Relaxed point defects in TiZnN2 (P21)

Each is one defect in a periodic cell, named by the atoms that it adds and removes. Nearby atoms may have rearranged, and its site needn't be the most stable one. Unless it was free, the lattice is the bulk crystal's, which may come from another functional.

Ti in place of one N atom (N31Ti17Zn16, charge -1), loosely relaxed in r2SCAN+rVV10:
64
Lattice="-6.429 -5.2094 5.5905 6.429 -5.2094 -5.5905 6.4962 -5.2094 5.7351" pbc="T T T"
N 6.528 -5.815 -4.658
Zn 4.846 -5.24 -3.614
Ti 4.897 -7.889 -1.872
Zn 8.081 -7.789 -1.794
N 4.928 -5.966 -1.709
N 3.336 -8.457 -1.077
N 3.186 -3.178 -0.975
N 6.423 -8.502 -0.758
N 9.717 -8.216 -0.796
Ti 6.457 -5.305 -0.845
Zn 3.259 -5.182 -0.756
Zn 3.242 -7.9 0.751
Ti 0.056 -2.615 0.828
N 6.622 -11.056 0.932
N 3.212 -10.981 0.979
N 6.607 -5.91 0.998
Ti 0.058 -8.047 1.08
Ti 6.472 -7.87 1.109
N 9.695 -10.964 1.186
N 0.183 -6.112 1.165
N 3.287 -5.876 1.214
Zn 4.872 -10.49 1.801
N -1.472 -3.139 1.83
Ti 1.693 -10.476 1.904
N 1.714 -8.552 1.944
Zn -1.472 -5.188 1.89
Zn 5.007 -4.985 1.859
N 1.539 -3.191 1.857
Ti 8.155 -10.425 2.044
N -1.59 -8.43 1.996
Ti 1.616 -5.141 1.973
N 7.978 -8.485 2.053
N 4.887 -8.335 2.092
Ti 3.615 -6.795 3.092
Zn 8.214 -13.099 3.722
Ti 4.799 -12.913 3.812
N 1.599 -10.952 3.805
N 4.948 -10.898 3.84
Ti -1.675 -7.827 3.796
N 1.851 -5.969 3.829
N -1.424 -5.903 3.84
N 4.88 -5.611 3.828
N 8.22 -11.058 3.855
Zn 1.565 -8.077 3.914
Ti 5.184 -8.901 3.966
Zn 7.842 -7.895 4.076
N 3.488 -8.359 4.624
Ti 0.18 -5.251 4.61
Zn -3.177 -5.249 4.66
N 6.44 -13.384 4.833
N -0.113 -8.556 4.802
Ti 6.668 -11.167 4.917
Zn 3.203 -10.469 4.895
Zn 3.293 -4.952 4.996
Zn -3.209 -7.755 6.491
Zn 3.377 -7.738 6.538
Ti 0.085 -7.786 6.592
Zn 3.276 -12.953 6.747
N 3.322 -10.952 6.8
N 1.645 -8.486 7.403
N -1.498 -8.23 7.514
Ti 1.741 -10.411 7.581
N 1.593 -10.894 9.429
Ti 0.062 -10.324 10.362

Ti in place of one N atom (N31Ti17Zn16, charge +2, atomic moments summing to 0.7 μB), loosely relaxed in r2SCAN+rVV10:
64
Lattice="-6.429 -5.2094 5.5905 6.429 -5.2094 -5.5905 6.4962 -5.2094 5.7351" pbc="T T T"
N 6.545 -5.809 -4.702
Zn 4.846 -5.24 -3.626
Ti 4.896 -7.906 -1.886
Zn 8.093 -7.785 -1.786
N 4.948 -5.98 -1.721
N 3.331 -8.469 -1.107
N 3.206 -3.181 -0.933
N 6.437 -8.544 -0.778
N 9.742 -8.246 -0.819
Ti 6.461 -5.3 -0.85
Zn 3.313 -5.185 -0.781
Zn 3.208 -7.927 0.711
Ti 0.067 -2.595 0.867
N 6.613 -11.068 0.964
N 3.222 -10.968 1.007
N 6.602 -5.928 0.986
Ti 0.025 -7.975 1.08
Ti 6.474 -7.877 1.092
N 0.172 -6.04 1.119
N 9.702 -10.958 1.158
N 3.299 -5.884 1.235
Zn 4.869 -10.446 1.842
N -1.467 -3.155 1.8
Ti 1.703 -10.454 1.907
N 1.675 -8.517 1.919
Zn -1.52 -5.199 1.91
Ti 1.668 -5.152 1.919
Zn 5.03 -5.024 1.899
N 1.548 -3.224 1.869
Ti 8.18 -10.422 2.037
N 7.965 -8.482 2.045
N -1.576 -8.422 2.002
N 4.873 -8.319 2.087
Ti 3.608 -6.89 3.066
Zn 8.206 -13.09 3.722
Ti 4.784 -12.853 3.832
N 1.598 -10.959 3.79
Ti -1.678 -7.823 3.814
N 1.81 -5.892 3.753
N 8.247 -11.046 3.855
N 4.971 -10.836 3.876
Zn 1.489 -8.051 3.89
N -1.399 -5.888 3.857
N 4.937 -5.822 3.853
Ti 5.159 -8.778 3.99
Zn 7.916 -7.894 4.056
N 3.402 -8.337 4.592
Zn -3.176 -5.257 4.675
Ti 0.166 -5.278 4.694
N 6.423 -13.386 4.834
N -0.132 -8.548 4.838
Ti 6.696 -11.06 4.89
Zn 3.181 -10.433 4.892
Zn 3.33 -4.981 4.958
Zn -3.189 -7.749 6.531
Zn 3.352 -7.741 6.542
Ti 0.063 -7.813 6.631
Zn 3.278 -12.964 6.728
N 3.306 -10.963 6.784
N 1.631 -8.502 7.412
Ti 1.738 -10.437 7.584
N -1.502 -8.275 7.591
N 1.586 -10.941 9.449
Ti 0.065 -10.353 10.353

Ti in place of one N atom (N31Ti17Zn16, charge +4, atomic moments summing to 0.8 μB), loosely relaxed in r2SCAN+rVV10:
64
Lattice="-6.429 -5.2094 5.5905 6.429 -5.2094 -5.5905 6.4962 -5.2094 5.7351" pbc="T T T"
N 6.5 -5.81 -4.764
Zn 4.819 -5.236 -3.616
Ti 4.885 -7.904 -1.859
Zn 8.061 -7.788 -1.789
N 4.948 -5.975 -1.716
N 3.333 -8.47 -1.064
Ti 6.466 -5.293 -0.855
N 3.206 -3.2 -0.918
N 6.429 -8.555 -0.76
N 9.716 -8.207 -0.818
Zn 3.325 -5.198 -0.783
Zn 3.214 -7.972 0.77
Ti 0.02 -2.581 0.896
N 6.626 -11.069 0.959
N 3.2 -10.961 1
N 6.603 -5.933 0.982
N 9.692 -10.962 1.145
Ti 0.011 -7.932 1.123
Ti 6.475 -7.874 1.097
N 0.172 -5.984 1.074
N 3.312 -5.904 1.29
Zn 4.874 -10.508 1.791
N -1.487 -3.155 1.823
Ti 1.676 -10.477 1.888
N 1.631 -8.54 1.906
Zn -1.538 -5.188 1.926
Ti 1.68 -5.144 1.92
Zn 5.053 -4.981 1.854
N 1.513 -3.228 1.856
Ti 8.186 -10.419 2.032
N 7.964 -8.478 2.037
N -1.575 -8.416 2.015
N 4.873 -8.301 2.155
Ti 3.651 -6.796 3.102
Zn 8.252 -13.096 3.708
N 1.848 -5.884 3.724
Ti 4.773 -12.902 3.827
N 1.59 -10.964 3.766
Ti -1.676 -7.827 3.836
N 4.932 -5.678 3.843
N 8.259 -11.057 3.854
N 4.979 -10.887 3.859
Zn 1.528 -8.074 3.874
N -1.387 -5.886 3.863
Ti 5.14 -8.933 3.967
Zn 7.955 -7.891 4.023
N 3.462 -8.308 4.551
Zn -3.182 -5.258 4.664
Ti 0.172 -5.283 4.701
N -0.103 -8.537 4.829
N 6.435 -13.374 4.869
Ti 6.722 -11.101 4.872
Zn 3.155 -10.514 4.891
Zn 3.327 -4.926 4.986
Zn -3.214 -7.745 6.532
Zn 3.352 -7.745 6.533
Ti 0.079 -7.815 6.623
Zn 3.276 -12.955 6.743
N 3.307 -10.959 6.785
N 1.64 -8.511 7.414
Ti 1.738 -10.445 7.587
N -1.509 -8.248 7.57
N 1.569 -10.975 9.455
Ti 0.081 -10.303 10.349

Ti in place of one N atom (N31Ti17Zn16, charge +6, atomic moments summing to 0.7 μB), loosely relaxed in r2SCAN+rVV10:
64
Lattice="-6.429 -5.2094 5.5905 6.429 -5.2094 -5.5905 6.4962 -5.2094 5.7351" pbc="T T T"
N 6.57 -5.748 -4.75
Zn 4.86 -5.197 -3.608
Ti 4.842 -7.893 -1.932
Zn 7.899 -7.947 -1.903
N 4.923 -5.972 -1.737
N 3.35 -8.444 -1.056
N 9.627 -8.221 -0.889
Ti 6.481 -5.27 -0.929
N 3.206 -3.217 -0.866
N 6.329 -8.532 -0.796
Zn 3.268 -5.217 -0.794
Zn 3.231 -7.883 0.77
N 0.109 -6.041 0.939
N 6.654 -5.867 0.915
N 6.576 -11.009 1.03
Ti 6.442 -7.8 1.046
Ti 0.095 -2.518 0.965
N 3.31 -10.903 1.108
Ti 0.02 -7.993 1.137
N 9.666 -10.779 1.24
N 3.318 -5.908 1.311
Zn 5.024 -4.997 1.63
N -1.532 -3.24 1.63
N 1.546 -3.348 1.789
Ti 1.753 -10.394 1.91
Ti 1.663 -5.273 1.916
N 1.647 -8.457 1.955
N -1.581 -8.369 2.037
N 7.995 -8.375 1.955
Zn -1.513 -5.389 2.039
Ti 8.098 -10.306 2.089
Zn 4.887 -10.245 2.088
N 4.896 -8.177 2.076
Ti 3.982 -6.96 3.156
Zn 8.303 -13.088 3.7
N 1.526 -11.082 3.678
Ti 4.785 -13.735 3.787
Zn 8.298 -7.723 3.772
N 1.706 -5.803 3.778
N 8.172 -11.037 3.874
Ti -1.66 -7.858 3.887
Zn 1.545 -7.898 3.899
N -1.452 -5.927 3.899
N 4.978 -5.334 3.852
N 5.005 -10.64 4.055
Zn 3.221 -11.431 4.543
N 3.403 -8.055 4.689
N 6.485 -13.474 4.845
Ti 6.583 -11.369 4.752
N -0.068 -8.512 4.843
Ti 0.086 -5.257 4.758
Zn -3.126 -5.213 4.778
Zn 3.104 -5.028 4.998
Ti 4.417 -9.398 5.47
N 3.395 -10.784 6.514
Ti 0.044 -7.753 6.631
Zn -3.22 -7.675 6.561
Zn 3.315 -13.053 6.702
Zn 3.157 -7.477 6.683
N 1.596 -8.495 7.443
Ti 1.787 -10.387 7.473
N -1.546 -8.252 7.519
N 1.701 -10.949 9.355
Ti 0.258 -10.33 10.355

Ti in place of one Zn atom (N80Ti41Zn39, charge +2), relaxed in r2SCAN+rVV10:
160
Lattice="12.9252 0 0.1446 -6.429 -10.4188 5.5905 6.3955 -5.2094 -11.2533" pbc="T T T"
N 6.477 -5.891 -10.362
N 12.941 -5.884 -10.284
N 9.585 -5.76 -10.201
N 16.057 -5.762 -10.138
N 7.933 -8.477 -9.413
Ti 8.046 -5.235 -9.366
N 14.398 -8.487 -9.344
N 4.835 -8.37 -9.347
N 11.299 -8.361 -9.27
Zn 11.245 -5.188 -9.331
Ti 14.526 -5.213 -9.29
Zn 17.693 -5.191 -9.219
N 7.993 -10.959 -7.493
Zn 8.026 -7.852 -7.501
Ti 4.767 -7.832 -7.49
N 4.9 -11.088 -7.43
N 11.36 -11.077 -7.357
N 14.455 -10.976 -7.423
Ti 11.254 -7.853 -7.42
Zn 14.527 -7.814 -7.425
N 4.896 -5.88 -7.433
N 8.028 -5.761 -7.446
N 14.447 -5.771 -7.423
N 11.313 -5.86 -7.339
N 3.237 -13.578 -6.634
N 9.7 -13.572 -6.576
N 3.234 -8.369 -6.636
N 9.699 -8.324 -6.578
N 6.355 -13.695 -6.473
Ti 6.437 -10.452 -6.544
Ti 12.91 -10.463 -6.469
Zn 3.198 -10.378 -6.518
Zn 9.66 -10.37 -6.452
N 6.347 -8.482 -6.473
Ti 9.66 -5.262 -6.473
Zn 3.191 -5.158 -6.516
Ti 6.399 -5.249 -6.519
Ti 12.931 -5.243 -6.464
N 9.687 -3.35 -6.55
N 6.337 -3.308 -6.471
N 16.153 -3.158 -6.499
N 12.808 -13.702 -6.405
N 12.819 -8.493 -6.409
N 12.82 -3.294 -6.434
Ti -0.03 -13.067 -4.706
Zn 3.205 -12.98 -4.734
Zn 9.68 -12.958 -4.678
N 6.526 -11.091 -4.694
Zn 3.209 -7.778 -4.727
N 6.502 -5.87 -4.678
Zn 3.202 -2.551 -4.735
Ti 6.446 -13.047 -4.639
N 12.99 -11.109 -4.622
N 3.172 -10.981 -4.607
Ti 6.418 -7.852 -4.626
Ti 12.906 -7.861 -4.561
Zn 9.687 -7.815 -4.645
N 12.988 -5.891 -4.639
N 3.168 -5.769 -4.614
N 9.651 -5.74 -4.627
Ti 6.417 -2.648 -4.627
Zn 9.668 -2.586 -4.622
Ti 12.899 -2.646 -4.568
N 9.636 -10.948 -4.538
N 1.518 -13.727 -3.813
N 7.984 -13.692 -3.764
N 1.512 -8.504 -3.812
N 7.978 -8.461 -3.755
Ti 1.636 -5.221 -3.757
N 4.889 -13.579 -3.661
Ti 1.639 -10.447 -3.749
Zn 4.81 -10.424 -3.681
Ti 8.099 -10.411 -3.687
N 4.879 -8.387 -3.676
Zn 4.781 -5.192 -3.665
Ti 8.067 -5.223 -3.677
N 7.961 -3.317 -3.731
N 14.432 -3.282 -3.678
N 4.871 -3.159 -3.685
N 11.339 -13.575 -3.617
Zn 11.286 -10.416 -3.61
N 11.345 -8.368 -3.62
Zn 11.31 -5.203 -3.606
N 11.343 -3.18 -3.628
Ti -1.664 -13.033 -1.904
Zn 1.609 -13.048 -1.898
N 1.568 -11.03 -1.892
Zn 1.625 -7.814 -1.89
N 1.554 -5.776 -1.905
N 8.021 -5.77 -1.852
Zn 1.62 -2.594 -1.896
Ti 4.821 -13.06 -1.83
Zn 8.104 -12.998 -1.85
N 4.909 -11.151 -1.761
N 8.014 -10.968 -1.831
Ti 4.8 -7.826 -1.82
Zn 8.08 -7.816 -1.815
Ti 11.269 -7.837 -1.752
N 4.922 -5.886 -1.757
Ti 4.8 -2.61 -1.823
Zn 8.082 -2.591 -1.811
Ti 11.265 -2.622 -1.761
N 11.393 -11.097 -1.688
N 11.38 -5.893 -1.712
N 3.267 -8.385 -0.975
Ti -0.001 -5.252 -0.959
N 3.263 -3.159 -0.981
Ti 0.013 -10.468 -0.948
Ti 6.46 -10.467 -0.879
Zn 3.22 -10.382 -0.853
N -0.08 -8.509 -0.886
N 9.727 -8.367 -0.909
Zn 3.218 -5.165 -0.852
Ti 6.461 -5.246 -0.878
N -0.088 -3.292 -0.892
N 9.728 -3.164 -0.914
Zn 9.689 -10.371 -0.78
N 6.374 -8.511 -0.819
Zn 9.692 -5.167 -0.784
N 6.376 -3.289 -0.813
N 0.085 -11.113 0.898
Zn 3.244 -7.766 0.928
N 0.084 -5.89 0.885
Zn 3.235 -2.564 0.919
N 6.549 -11.11 0.96
N -3.261 -10.969 0.983
N 3.197 -11.015 1.04
Ti 0.002 -7.853 0.958
Ti 6.46 -7.856 1.029
Zn 9.706 -7.769 1.002
N 6.546 -5.891 0.958
Ti -0.011 -2.646 0.951
Ti 6.465 -2.639 1.028
Zn 9.702 -2.56 0.99
N 3.198 -5.76 1.055
N 9.662 -5.763 1.119
N 1.547 -8.496 1.84
Zn -1.624 -10.401 1.908
Ti 1.665 -10.434 1.899
N 8.004 -8.488 1.913
N -1.549 -8.369 1.91
Zn -1.624 -5.2 1.899
Ti 1.658 -5.217 1.896
Zn 4.833 -10.413 1.967
Ti 8.126 -10.426 1.974
N 4.909 -8.378 1.977
Zn 4.841 -5.2 1.97
Ti 8.125 -5.223 1.97
N -4.877 -10.978 3.687
N -1.503 -11.091 3.831
N 1.588 -10.979 3.753
Ti -1.622 -7.821 3.767
Zn 1.667 -7.795 3.757
Ti 4.84 -7.817 3.831
Zn 8.127 -7.804 3.836
N 4.957 -11.103 3.888
Zn -3.209 -10.372 4.72
Ti 0.041 -10.449 4.706
Ti 6.495 -10.454 4.775
Zn 3.262 -10.37 4.795

Zn in place of one Ti atom (N80Ti39Zn41, charge -2), loosely relaxed in r2SCAN+rVV10:
160
Lattice="12.9252 0 0.1446 -6.429 -10.4188 5.5905 6.3955 -5.2094 -11.2533" pbc="T T T"
N 6.469 -5.894 -10.374
N 12.941 -5.889 -10.293
N 9.608 -5.759 -10.215
N 16.043 -5.749 -10.145
N 7.941 -8.509 -9.422
N 4.848 -8.372 -9.363
N 14.404 -8.481 -9.339
N 11.309 -8.37 -9.282
Ti 8.057 -5.217 -9.327
Zn 11.225 -5.202 -9.275
Ti 14.513 -5.212 -9.282
Zn 17.69 -5.217 -9.172
N 8.065 -5.764 -7.551
N 7.985 -10.977 -7.495
Ti 4.773 -7.772 -7.484
Zn 8.055 -7.752 -7.494
N 4.802 -5.913 -7.462
N 4.891 -11.096 -7.435
N 11.357 -11.096 -7.363
N 14.448 -10.974 -7.425
Ti 11.237 -7.819 -7.421
Zn 14.529 -7.79 -7.409
N 11.368 -5.883 -7.356
N 14.43 -5.757 -7.427
N 3.233 -13.569 -6.644
N 9.698 -13.572 -6.57
N 3.222 -8.372 -6.629
N 9.705 -8.376 -6.579
Zn 6.432 -5.224 -6.563
N 9.703 -3.136 -6.572
N 6.348 -13.71 -6.484
Ti 12.897 -10.453 -6.473
Zn 3.201 -10.357 -6.522
Ti 6.432 -10.437 -6.545
Zn 9.653 -10.37 -6.456
N 6.37 -8.499 -6.483
Zn 3.218 -5.165 -6.527
Zn 9.622 -5.161 -6.47
Ti 12.894 -5.24 -6.468
N 6.329 -3.149 -6.462
N 16.149 -3.15 -6.482
N 12.812 -13.704 -6.413
N 12.81 -8.496 -6.408
N 12.809 -3.275 -6.402
Ti -0.036 -13.059 -4.701
Zn 3.196 -12.983 -4.725
Zn 9.678 -12.982 -4.652
N 6.511 -11.098 -4.7
Zn 3.21 -7.761 -4.738
Zn 9.665 -7.752 -4.676
Zn 3.208 -2.559 -4.73
Zn 9.668 -2.56 -4.662
Ti 6.425 -13.054 -4.641
N 12.974 -11.089 -4.632
N 3.171 -10.974 -4.613
Ti 12.894 -7.852 -4.563
Ti 6.437 -7.802 -4.645
N 6.523 -5.896 -4.621
N 12.976 -5.893 -4.621
N 3.155 -5.754 -4.595
N 9.632 -5.756 -4.552
Ti 6.416 -2.634 -4.634
Ti 12.889 -2.634 -4.56
N 9.623 -10.973 -4.549
N 1.5 -13.671 -3.81
N 7.966 -13.69 -3.752
Ti 1.628 -10.434 -3.766
N 1.505 -8.491 -3.817
N 7.981 -8.494 -3.754
Ti 1.622 -5.216 -3.754
N 7.979 -3.258 -3.753
N 4.878 -13.579 -3.687
Zn 4.808 -10.387 -3.696
Ti 8.086 -10.421 -3.696
N 4.876 -8.358 -3.681
Zn 4.835 -5.207 -3.718
Ti 8.081 -5.206 -3.704
N 14.425 -3.272 -3.672
N 4.854 -3.161 -3.671
N 11.344 -13.581 -3.615
Zn 11.263 -10.404 -3.629
N 11.337 -8.366 -3.618
Zn 11.257 -5.202 -3.621
N 11.341 -3.16 -3.608
Ti -1.658 -13.027 -1.89
Zn 1.594 -13.024 -1.874
N 1.563 -10.958 -1.909
Zn 1.618 -7.812 -1.896
N 1.55 -5.772 -1.894
Zn 1.62 -2.592 -1.895
Ti 4.807 -13.025 -1.828
Zn 8.095 -13.014 -1.826
N 4.927 -11.081 -1.773
N 8.012 -10.971 -1.835
Ti 4.804 -7.815 -1.832
Zn 8.087 -7.792 -1.846
Ti 11.269 -7.834 -1.757
N 4.92 -5.88 -1.756
N 8.016 -5.758 -1.824
Ti 4.8 -2.616 -1.828
Zn 8.087 -2.598 -1.838
Ti 11.268 -2.61 -1.753
N 11.374 -11.07 -1.713
N 11.386 -5.893 -1.694
Ti -0.001 -10.483 -0.955
N 3.264 -8.363 -0.979
N 3.259 -3.159 -0.977
Zn 3.224 -10.368 -0.862
Ti 6.465 -10.449 -0.883
N -0.089 -8.508 -0.889
N 9.723 -8.361 -0.908
Ti -0.001 -5.246 -0.949
Zn 3.223 -5.163 -0.856
Ti 6.467 -5.243 -0.882
N -0.087 -3.289 -0.894
N 9.728 -3.152 -0.906
Zn 9.683 -10.37 -0.791
N 6.384 -8.488 -0.819
Zn 9.686 -5.16 -0.79
N 6.381 -3.281 -0.817
N 0.082 -11.073 0.908
Zn 3.241 -7.764 0.926
N 0.083 -5.907 0.889
Zn 3.234 -2.541 0.928
N 6.546 -11.09 0.964
N -3.268 -10.961 0.979
N 3.202 -10.966 1.049
Ti 0.001 -7.865 0.952
Ti 6.464 -7.844 1.023
Zn 9.704 -7.757 0.997
N 6.552 -5.887 0.969
Ti -0.001 -2.637 0.958
Ti 6.464 -2.638 1.025
Zn 9.715 -2.543 1.003
N 3.203 -5.763 1.054
N 9.665 -5.754 1.124
N 1.546 -8.486 1.846
Zn -1.626 -10.402 1.905
Ti 1.659 -10.426 1.901
N 8.005 -8.48 1.912
N -1.557 -8.366 1.904
Zn -1.617 -5.181 1.906
Ti 1.657 -5.223 1.901
Zn 4.838 -10.403 1.976
Ti 8.12 -10.422 1.974
N 4.913 -8.367 1.975
Zn 4.841 -5.191 1.973
Ti 8.126 -5.21 1.974
N -4.873 -10.973 3.683
N -1.507 -11.091 3.819
N 1.587 -10.974 3.758
Ti -1.62 -7.818 3.763
Zn 1.659 -7.797 3.766
Ti 4.844 -7.825 3.836
Zn 8.12 -7.799 3.838
N 4.956 -11.09 3.892
Ti 0.034 -10.458 4.708
Zn -3.207 -10.369 4.741
Ti 6.499 -10.454 4.788
Zn 3.256 -10.37 4.8
